Relaxed crystal structures

CuZn3AlTe5 (C2221), relaxed in r2SCAN:
{"group": "C222_1", "cell": {"a": 30.346, "b": 6.091, "c": 6.076}, "sites": [["Cu", "4a", 0.951, 0, 0], ["Al", "4a", 0.5491, 0, 0], ["Zn", "4a", 0.1492, 0, 0], ["Zn", "4a", 0.3517, 0, 0], ["Zn", "4a", 0.7492, 0, 0], ["Te", "4b", 0, 0.2411, 0.25], ["Te", "8c", 0.0978, 0.756, 0.2529], ["Te", "8c", 0.1994, 0.2488, 0.2529]]}
